Relaxed structures from a DFT study of these cases:
- bulk polar (Pca21) HfO2; stress-free
- bulk rock-salt VN; stress-free
- a shorted capacitor of polar (Pca21) HfO2 (001) between V-ended VN(111) electrodes; 8 cation planes thick, rock-salt VN strained to fit the film, abrupt single-domain model

They can include metastable forms, forms that only their symmetry keeps from distorting, and reference structures, such as a clean host or a free molecule. Many lattices were held, and may come from another functional. Learned potentials proposed many of the starting structures, and made any amorphous part.

A periodic stack of film and electrode (48 Hf, 40 N, 96 O and 50 V atoms), relaxed in r2SCAN+rVV10 with its third lattice vector free:
234
Lattice="5.2214 0 0 0 15.0354 0 0.2458 5.973 31.6396" pbc="T T T"
Hf 2.397 2.557 0.004
Hf 2.438 12.52 0.032
Hf 5.046 14.982 0.029
Hf 5.154 4.901 0.079
Hf 2.549 7.552 0.068
O 3.331 0.897 0.725
O 0.732 1.586 0.738
O 3.352 10.88 0.735
O 0.722 11.571 0.732
O 3.393 5.924 0.799
O 0.787 6.533 0.788
O 3.962 13.515 1.114
O 1.351 13.987 1.112
O 4.015 3.544 1.176
O 1.412 8.917 1.154
O 1.424 3.923 1.295
O 4.042 8.541 1.28
Hf 0.171 2.563 2.535
Hf 0.19 7.558 2.544
Hf 2.784 9.9 2.525
Hf 0.147 12.571 2.471
Hf 2.757 14.929 2.469
Hf 2.802 4.901 2.555
O 4.514 0.855 3.177
O 1.906 1.574 3.215
O 4.562 5.861 3.238
O 1.949 6.601 3.236
O 4.516 10.889 3.213
O 1.904 11.605 3.177
O 1.229 8.953 3.744
O 3.813 13.549 3.696
O 1.203 13.949 3.696
O 3.842 3.509 3.757
O 1.231 3.931 3.79
O 3.841 8.53 3.78
Hf 2.43 2.56 5.047
Hf 5.042 9.902 5.04
Hf 2.433 12.582 4.998
Hf 5.043 14.914 4.999
Hf 5.056 4.888 5.065
Hf 2.446 7.575 5.059
O 0.672 1.589 5.697
O 3.29 5.856 5.716
O 0.681 6.606 5.717
O 3.284 10.872 5.694
O 0.681 11.616 5.682
O 3.291 15.88 5.684
O 3.99 13.536 6.239
O 1.379 13.96 6.239
O 3.982 3.51 6.29
O 1.376 3.933 6.303
O 3.988 8.529 6.297
O 1.373 8.952 6.283
Hf 0.168 12.585 7.521
Hf 2.778 14.913 7.522
Hf 0.172 2.564 7.558
Hf 2.783 4.889 7.568
Hf 0.173 7.574 7.565
Hf 2.784 9.9 7.553
O 1.934 1.597 8.202
O 4.549 5.85 8.213
O 1.938 6.613 8.213
O 4.546 10.866 8.199
O 1.932 11.621 8.187
O 4.541 15.877 8.188
O 3.849 3.512 8.81
O 1.234 3.94 8.817
O 3.845 8.524 8.813
O 1.238 8.952 8.805
O 3.842 13.538 8.764
O 1.231 13.96 8.765
Hf 2.441 12.582 10.033
Hf 5.052 14.92 10.034
Hf 2.429 2.575 10.07
Hf 5.037 4.891 10.083
Hf 2.427 7.574 10.08
Hf 5.042 9.891 10.066
O 3.26 5.837 10.704
O 0.65 6.628 10.703
O 3.28 10.86 10.706
O 0.67 11.626 10.683
O 3.28 15.876 10.683
O 0.668 16.642 10.71
O 3.965 3.508 11.335
O 1.36 3.947 11.337
O 3.973 8.52 11.332
O 1.357 8.958 11.329
O 3.988 13.54 11.277
O 1.378 13.963 11.277
Hf 0.176 12.579 12.526
Hf 2.786 14.929 12.527
Hf 0.179 2.586 12.585
Hf 2.779 4.901 12.601
Hf 0.167 7.563 12.597
Hf 2.79 9.884 12.578
O 4.579 5.798 13.159
O 1.969 6.67 13.156
O 4.566 10.856 13.2
O 1.957 11.641 13.165
O 4.566 15.863 13.163
O 1.953 16.649 13.206
O 3.863 13.546 13.787
O 1.252 13.961 13.787
O 3.86 3.49 13.866
O 1.242 3.957 13.869
O 3.853 8.514 13.861
O 1.25 8.977 13.856
Hf 2.454 12.588 15.006
Hf 5.066 14.926 15.006
Hf 4.981 4.876 15.112
Hf 2.375 7.585 15.099
Hf 5.03 9.9 15.087
Hf 2.408 17.612 15.101
O 3.178 5.793 15.536
O 0.568 6.674 15.529
O 3.266 10.862 15.644
O 0.644 16.652 15.647
O 0.712 11.626 15.674
O 3.314 15.878 15.673
O 4.012 13.535 16.33
O 1.399 13.98 16.327
O 1.261 3.95 16.414
O 3.883 8.523 16.397
O 1.244 9.004 16.44
O 3.842 3.462 16.454
Hf 5.298 7.516 17.543
Hf 0.278 12.642 17.522
Hf 2.888 14.88 17.515
Hf 2.686 4.954 17.564
Hf 2.79 9.909 17.565
Hf 0.167 17.61 17.599
O 4.578 5.652 17.877
O 1.958 6.814 17.878
O 4.31 11.137 18.075
O 1.67 16.365 18.072
O 1.677 11.421 18.496
O 4.235 16.091 18.519
V 4.448 5.55 19.871
V 1.919 6.926 19.878
V 1.884 13.03 19.937
V 4.403 11.44 20.007
V 4.513 14.41 19.986
V 1.737 16.075 20.003
V 4.44 8.401 20.132
V 1.869 9.973 20.137
V 1.818 4.024 20.173
V 4.483 17.557 20.168
N 5.326 9.991 20.935
N 2.676 14.57 20.889
N 2.693 17.528 20.933
N 5.239 4.02 21.011
N 2.761 5.483 21.026
N 0.172 6.884 20.98
N 2.646 8.437 20.973
N 2.774 11.488 20.995
N 0.166 12.866 20.964
N 5.34 15.97 20.979
V 3.617 13.086 21.957
V 3.6 7 22.105
V 0.869 8.429 22.076
V 3.653 9.892 22.123
V 0.942 14.421 22.119
V 3.534 16.012 22.075
V 0.96 5.4 22.206
V 0.996 17.518 22.154
V 1.051 11.427 22.277
V 3.523 18.992 22.325
N 4.457 14.471 23.226
N 1.842 6.997 23.279
N 4.46 8.45 23.329
N 1.892 9.912 23.285
N 4.468 11.475 23.275
N 1.9 13.013 23.273
N 1.84 15.986 23.282
N 4.473 17.428 23.297
N 4.404 5.469 23.352
N 1.734 19.041 23.387
V 0.205 10.034 24.441
V 2.562 11.528 24.44
V 5.331 12.93 24.417
V 2.78 17.707 24.426
V 0.228 6.832 24.498
V 2.903 14.622 24.493
V 2.442 5.641 24.627
V 2.612 8.621 24.587
V 5.204 15.828 24.55
V 5.061 18.833 24.62
N 0.852 8.393 25.615
N 3.624 10.029 25.597
N 0.933 11.454 25.62
N 3.59 13.019 25.557
N 1.061 14.472 25.567
N 3.468 16.152 25.637
N 0.768 5.337 25.735
N 3.537 7.01 25.653
N 0.926 17.47 25.653
N 3.37 19.111 25.729
V 4.514 14.7 26.569
V 1.771 6.83 26.652
V 1.917 9.742 26.69
V 1.866 12.866 26.743
V 4.409 17.639 26.682
V 4.254 5.505 26.936
V 4.325 8.551 26.867
V 4.45 11.629 26.855
V 1.737 15.941 26.868
V 1.648 18.934 26.954
N 5.343 13.183 27.848
N 2.782 14.43 27.824
N 5.372 10.037 27.854
N 2.681 11.33 27.881
N 5.259 6.952 27.971
N 2.484 8.413 28
N 5.113 16.04 27.99
N 2.667 17.508 27.995
N 2.554 5.544 28.121
N 5.147 18.948 28.111
V 3.645 9.861 28.822
V 0.94 11.605 28.759
V 3.618 12.884 28.767
V 1.067 14.652 28.808
V 3.503 7.092 28.944
V 0.892 17.436 28.943
V 0.577 8.46 29.028
V 3.212 15.977 29.013
V 3.402 19.054 28.985
V 0.807 20.448 28.968
O 4.534 11.488 29.98
O 1.92 13.006 29.95
O 1.604 15.936 30.247
O 4.199 8.561 30.26
O 1.545 9.886 30.326
O 4.173 14.551 30.31
Hf 5.263 15.89 31.635
